Relaxed structures: Zr4As3

One point defect at a time was put into Zr4As3: Zr vacancy; Zr interstitial. The perfect cell has 28 atoms. Its lattice was held, and the atoms relaxed.

Zr4As3 (I-43d), relaxed in r2SCAN (VASP):
{"group": "I-43d", "cell": {"a": 8.163}, "sites": [["As", "12a", 0, 0.25, 0.375], ["Zr", "16c", 0.069, 0.069, 0.069]]}

Zr4As3 (I-43d), relaxed in PBEsol (VASP):
{"group": "I-43d", "cell": {"a": 8.087}, "sites": [["As", "12a", 0, 0.25, 0.375], ["Zr", "16c", 0.0694, 0.0694, 0.0694]]}

A neutral Zr vacancy in Zr4As3 (I-43d), 28-atom cell, relaxed in r2SCAN (VASP):
{"group": "R3", "cell": {"a": 11.545, "c": 14.14}, "sites": [["As", "9b", 0.1615, 0.4527, 0.7057], ["As", "9b", 0.1661, 0.7065, 0.4587], ["As", "9b", 0.1668, 0.4563, 0.2074], ["As", "9b", 0.1711, 0.7102, 0.9585], ["Zr", "3a", 0, 0, 0.4308], ["Zr", "3a", 0, 0, 0.68], ["Zr", "3a", 0, 0, 0.9352], ["Zr", "9b", 0.0457, 0.4543, 0.0242], ["Zr", "9b", 0.0458, 0.5928, 0.2716], ["Zr", "9b", 0.0481, 0.4546, 0.5242], ["Zr", "9b", 0.0588, 0.5969, 0.7742]]}

A neutral Zr vacancy in Zr4As3 (I-43d), 28-atom cell, relaxed in PBEsol (VASP):
{"group": "R3", "cell": {"a": 11.437, "c": 14.007}, "sites": [["As", "9b", 0.1622, 0.453, 0.7064], ["As", "9b", 0.1661, 0.7064, 0.4587], ["As", "9b", 0.1664, 0.4564, 0.2079], ["As", "9b", 0.1736, 0.7098, 0.957], ["Zr", "3a", 0, 0, 0.4315], ["Zr", "3a", 0, 0, 0.6795], ["Zr", "3a", 0, 0, 0.9349], ["Zr", "9b", 0.0459, 0.5936, 0.2718], ["Zr", "9b", 0.0459, 0.4549, 0.0245], ["Zr", "9b", 0.0482, 0.4543, 0.5248], ["Zr", "9b", 0.0564, 0.5956, 0.7734]]}

A neutral Zr interstitial in Zr4As3 (I-43d), 28-atom cell, relaxed in r2SCAN (VASP):
{"group": "P-4", "cell": {"a": 8.163, "c": 8.163}, "sites": [["As", "1a", 0, 0, 0], ["As", "1d", 0.5, 0.5, 0.5], ["As", "2g", 0, 0.5, 0.7566], ["As", "4h", 0.1207, 0.249, 0.3803], ["As", "4h", 0.2357, 0.6377, 0.1238], ["Zr", "1c", 0.5, 0.5, 0], ["Zr", "4h", 0.068, 0.1792, 0.7004], ["Zr", "4h", 0.0887, 0.3216, 0.0592], ["Zr", "4h", 0.1748, 0.5733, 0.4402], ["Zr", "4h", 0.306, 0.5716, 0.7585]]}

A neutral Zr interstitial in Zr4As3 (I-43d), 28-atom cell, relaxed in PBEsol (VASP):
{"group": "P-4", "cell": {"a": 8.087, "c": 8.087}, "sites": [["As", "1a", 0, 0, 0], ["As", "1d", 0.5, 0.5, 0.5], ["As", "2g", 0, 0.5, 0.7571], ["As", "4h", 0.1208, 0.2487, 0.3812], ["As", "4h", 0.2357, 0.6382, 0.1232], ["Zr", "1c", 0.5, 0.5, 0], ["Zr", "4h", 0.0678, 0.1795, 0.7014], ["Zr", "4h", 0.0888, 0.3223, 0.0602], ["Zr", "4h", 0.1747, 0.5731, 0.4393], ["Zr", "4h", 0.306, 0.5718, 0.7592]]}
